Relaxed structures: P42/mnm GeO2(100) on I4/mmm SrO2(001)

5 cells of GeO2(100) on 5 of SrO2(001), with [01-1] along [110]; the film is strained by +3.8% and −5.0% in the plane and +1.1% along its normal. The learned potential PET-MAD placed the film on the substrate, for up to three pairs of terminations. DFT then relaxed up to 6 Å on each side of the interface, with the rest of the substrate held and the rest of the film rigid, and the same atoms of each slab alone.

The interface (40 Ge, 140 O and 30 Sr atoms), relaxed in r2SCAN+rVV10:
210
Lattice="3.5317 3.5317 0 -10.595 7.0633 0 0 0 51.2" pbc="T T F"
O -3.536 3.525 6.618
O -0.004 3.525 6.618
O -7.067 7.056 6.618
O -3.535 7.056 6.618
O -7.067 10.588 6.618
Sr -1.77 1.759 7.417
Sr -5.301 5.291 7.417
Sr -1.77 5.291 7.417
Sr -8.833 8.822 7.417
Sr -5.301 8.822 7.417
O -3.535 3.525 8.126
O -0.003 3.525 8.126
O -7.067 7.057 8.126
O -3.535 7.057 8.126
O -7.066 10.588 8.126
O -1.775 1.771 9.97
O 1.756 1.771 9.97
O -5.307 5.303 9.97
O -1.775 5.303 9.97
O -5.307 8.835 9.97
Sr -3.536 3.532 10.721
Sr -0.005 3.532 10.721
Sr 3.527 3.532 10.721
Sr -7.068 7.064 10.721
Sr -3.536 7.064 10.721
O -1.766 1.766 11.461
O 1.766 1.766 11.461
O -5.298 5.298 11.461
O -1.766 5.298 11.461
O -5.298 8.829 11.461
O 0 0 13.284
O -3.532 3.532 13.284
O 0 3.532 13.284
O -7.063 7.063 13.284
O -3.532 7.063 13.284
Sr -1.766 1.766 14.033
Sr 1.766 1.766 14.033
Sr -5.298 5.298 14.033
Sr -1.766 5.298 14.033
Sr -5.298 8.829 14.033
O 0 0 14.782
O -3.532 3.532 14.782
O 0 3.532 14.782
O -7.063 7.063 14.782
O -3.532 7.063 14.782
O -1.766 1.766 16.604
O 1.766 1.766 16.604
O -5.298 5.298 16.604
O -1.766 5.298 16.604
O -5.298 8.829 16.604
Sr 0 0 17.353
Sr -3.532 3.532 17.353
Sr 0 3.532 17.353
Sr -7.063 7.063 17.353
Sr -3.532 7.063 17.353
O -1.766 1.766 18.102
O 1.766 1.766 18.102
O -5.298 5.298 18.102
O -1.766 5.298 18.102
O -5.298 8.829 18.102
O 0 0 19.924
O -3.532 3.532 19.924
O 0 3.532 19.924
O -7.063 7.063 19.924
O -3.532 7.063 19.924
Sr -1.769 1.782 20.669
Sr -5.298 5.294 20.706
Sr -1.771 5.314 20.698
Sr -8.828 8.824 20.657
Sr -5.296 8.813 20.687
O 3.524 3.525 21.404
O -3.531 3.553 21.416
O 0.002 3.562 21.407
O -7.066 7.036 21.412
O -3.533 7.058 21.416
O -8.826 8.783 23.145
O -1.731 1.821 23.189
O -5.329 8.761 23.243
O -5.326 5.301 23.339
O -1.759 5.379 23.301
Sr 3.521 3.527 23.868
Sr 0.026 3.564 23.904
Sr -7.114 7.041 23.993
Sr -3.516 3.571 24.062
Sr -3.565 7.073 24.109
O 1.739 1.794 24.636
O -1.728 1.779 24.679
O -5.381 8.839 24.736
O -5.323 5.296 24.841
O -1.715 5.291 24.799
O -7.959 6.588 27.003
O -3.754 7.238 26.994
O 1.838 2.324 27.102
O -3.131 4.374 27.065
O 1.062 5.102 27.137
Ge -2.239 3.097 28.029
Ge 2 3.828 28.036
Ge -7.124 5.233 27.968
Ge -2.914 5.915 27.984
Ge -7.849 8.074 28.006
O -0.704 1.771 28.741
O -5.668 3.877 28.742
O -1.434 4.589 28.742
O -6.346 6.704 28.75
O -7.036 9.541 28.739
O -3.987 5.664 29.434
O -8.922 7.792 29.447
O -4.674 8.499 29.418
O -3.301 2.843 29.473
O 0.948 3.554 29.482
Ge 0.384 1.935 30.237
Ge -4.573 4.062 30.237
Ge -0.34 4.762 30.247
Ge -5.253 6.888 30.222
Ge -5.956 9.709 30.224
O -0.127 0.352 31.036
O -0.844 3.172 31.044
O -5.776 5.308 31.041
O -6.476 8.127 31.034
O -1.548 6.007 31.051
O 1.632 2.121 31.639
O -3.32 4.249 31.637
O 0.917 4.951 31.647
O -8.247 6.368 31.628
O -4.015 7.076 31.627
Ge -2.088 2.993 32.45
Ge 2.15 3.7 32.45
Ge -7.032 5.112 32.45
Ge -2.794 5.819 32.45
Ge -7.739 7.938 32.45
O -0.883 1.741 33.288
O -1.589 4.566 33.288
O -6.534 6.685 33.288
O -2.296 7.391 33.288
O -7.24 9.51 33.288
O -3.356 2.801 33.837
O 0.882 3.507 33.837
O -4.062 5.626 33.837
O -9.007 7.745 33.837
O -4.769 8.451 33.837
Ge 0.385 1.933 34.674
Ge -4.559 4.052 34.674
Ge -0.321 4.758 34.674
Ge -5.265 6.877 34.674
Ge -5.972 9.703 34.674
O -0.115 0.361 35.511
O -0.821 3.187 35.511
O -5.765 5.306 35.511
O -1.527 6.012 35.511
O -6.471 8.131 35.511
O 1.651 2.127 36.063
O -3.293 4.246 36.063
O 0.945 4.953 36.063
O -8.237 6.365 36.063
O -3.999 7.072 36.063
Ge -2.088 2.993 36.898
Ge 2.15 3.7 36.898
Ge -7.032 5.112 36.898
Ge -2.794 5.819 36.898
Ge -7.739 7.938 36.898
O -0.883 1.741 37.735
O -1.589 4.566 37.735
O -6.534 6.685 37.735
O -2.296 7.391 37.735
O -7.24 9.51 37.735
O -3.356 2.801 38.285
O 0.882 3.507 38.285
O -4.062 5.626 38.285
O -9.007 7.745 38.285
O -4.769 8.451 38.285
Ge 0.385 1.933 39.121
Ge -4.559 4.052 39.121
Ge -0.321 4.758 39.121
Ge -5.265 6.877 39.121
Ge -5.972 9.703 39.121
O -0.13 0.365 39.942
O -0.836 3.191 39.942
O -5.78 5.309 39.942
O -1.542 6.016 39.942
O -6.486 8.135 39.942
O 1.643 2.122 40.527
O -3.301 4.241 40.527
O 0.937 4.948 40.527
O -8.245 6.36 40.527
O -4.008 7.067 40.527
Ge -2.087 2.998 41.344
Ge 2.151 3.705 41.344
Ge -7.031 5.117 41.344
Ge -2.793 5.824 41.344
Ge -7.738 7.943 41.344
O -0.811 1.786 42.123
O -5.755 3.905 42.123
O -1.517 4.611 42.123
O -6.461 6.73 42.123
O -7.168 9.555 42.123
O -3.177 2.825 42.825
O 1.061 3.531 42.825
O -3.883 5.65 42.825
O -8.828 7.769 42.825
O -4.59 8.476 42.825
Ge 0.251 2.061 43.575
Ge -4.693 4.18 43.575
Ge -0.455 4.886 43.575
Ge -5.399 7.005 43.575
Ge -6.106 9.83 43.575
O 0.094 0.549 44.523
O -0.613 3.374 44.523
O -5.557 5.493 44.523
O -1.319 6.2 44.523
O -6.263 8.319 44.523

The strained slab of P42/mnm GeO2(100) alone (40 Ge and 80 O atoms), relaxed in r2SCAN+rVV10:
120
Lattice="3.5317 3.5317 0 -10.595 7.0633 0 0 0 30.72" pbc="T T F"
O -2.404 1.638 6.623
O 1.836 2.345 6.622
O -3.109 4.464 6.622
O -8.055 6.582 6.624
O -3.817 7.289 6.624
Ge -2.247 3.149 7.57
Ge 1.992 3.856 7.57
Ge -7.191 5.268 7.571
Ge -2.953 5.975 7.57
Ge -7.898 8.093 7.571
O -0.729 1.791 8.321
O -5.673 3.909 8.321
O -1.434 4.616 8.319
O -6.379 6.735 8.322
O -7.085 9.561 8.32
O -3.307 2.87 9.023
O 0.932 3.578 9.023
O -4.012 5.696 9.024
O -8.958 7.816 9.024
O -4.719 8.522 9.024
Ge 0.361 1.965 9.803
Ge -4.583 4.083 9.802
Ge -0.346 4.789 9.803
Ge -5.289 6.908 9.803
Ge -5.996 9.734 9.803
O -0.147 0.382 10.618
O -0.854 3.207 10.619
O -5.796 5.326 10.62
O -1.56 6.033 10.619
O -6.503 8.151 10.619
O 1.613 2.156 11.206
O -3.332 4.276 11.206
O 0.904 4.981 11.207
O -8.276 6.394 11.206
O -4.039 7.1 11.208
Ge -2.11 3.018 12.026
Ge 2.128 3.725 12.026
Ge -7.055 5.137 12.026
Ge -2.817 5.844 12.026
Ge -7.761 7.963 12.026
O -0.905 1.766 12.863
O -1.612 4.591 12.863
O -6.556 6.71 12.863
O -2.318 7.416 12.863
O -7.262 9.535 12.863
O -3.378 2.826 13.413
O 0.86 3.532 13.413
O -4.085 5.651 13.413
O -9.029 7.77 13.413
O -4.791 8.476 13.413
Ge 0.363 1.958 14.249
Ge -4.581 4.077 14.249
Ge -0.343 4.783 14.249
Ge -5.288 6.902 14.249
Ge -5.994 9.728 14.249
O -0.137 0.386 15.086
O -0.843 3.212 15.086
O -5.788 5.331 15.086
O -1.55 6.037 15.086
O -6.494 8.156 15.086
O 1.629 2.152 15.638
O -3.315 4.271 15.638
O 0.923 4.978 15.638
O -8.26 6.39 15.638
O -4.022 7.097 15.638
Ge -2.11 3.018 16.473
Ge 2.128 3.725 16.473
Ge -7.055 5.137 16.473
Ge -2.817 5.844 16.473
Ge -7.761 7.963 16.473
O -0.905 1.766 17.311
O -1.612 4.591 17.311
O -6.556 6.71 17.311
O -2.318 7.416 17.311
O -7.262 9.535 17.311
O -3.378 2.826 17.86
O 0.86 3.532 17.86
O -4.085 5.651 17.86
O -9.029 7.77 17.86
O -4.791 8.476 17.86
Ge 0.363 1.958 18.697
Ge -4.581 4.077 18.697
Ge -0.343 4.783 18.697
Ge -5.288 6.902 18.697
Ge -5.994 9.728 18.697
O -0.152 0.39 19.517
O -0.858 3.216 19.517
O -5.803 5.335 19.517
O -1.565 6.041 19.517
O -6.509 8.16 19.517
O 1.621 2.147 20.102
O -3.323 4.266 20.102
O 0.915 4.973 20.102
O -8.268 6.385 20.102
O -4.03 7.092 20.102
Ge -2.109 3.023 20.919
Ge 2.129 3.73 20.919
Ge -7.053 5.142 20.919
Ge -2.816 5.849 20.919
Ge -7.76 7.968 20.919
O -0.833 1.811 21.698
O -5.777 3.93 21.698
O -1.539 4.636 21.698
O -6.483 6.755 21.698
O -7.19 9.58 21.698
O -3.199 2.85 22.401
O 1.039 3.556 22.401
O -3.905 5.675 22.401
O -8.85 7.794 22.401
O -4.612 8.501 22.401
Ge 0.229 2.086 23.151
Ge -4.715 4.205 23.151
Ge -0.477 4.911 23.151
Ge -5.422 7.03 23.151
Ge -6.128 9.855 23.151
O 0.071 0.574 24.098
O -0.635 3.399 24.098
O -5.579 5.518 24.098
O -1.341 6.225 24.098
O -6.286 8.344 24.098
